Relaxed crystal structures

YFe6Ga6 (Immm), relaxed in r2SCAN:
{"group": "Immm", "cell": {"a": 5.009, "b": 8.553, "c": 8.627}, "sites": [["Y", "2a", 0, 0, 0], ["Fe", "4h", 0, 0.2579, 0.5], ["Fe", "8k", 0.25, 0.25, 0.25], ["Ga", "4g", 0, 0.3338, 0], ["Ga", "4i", 0, 0, 0.3459], ["Ga", "4j", 0.5, 0, 0.1884]]}
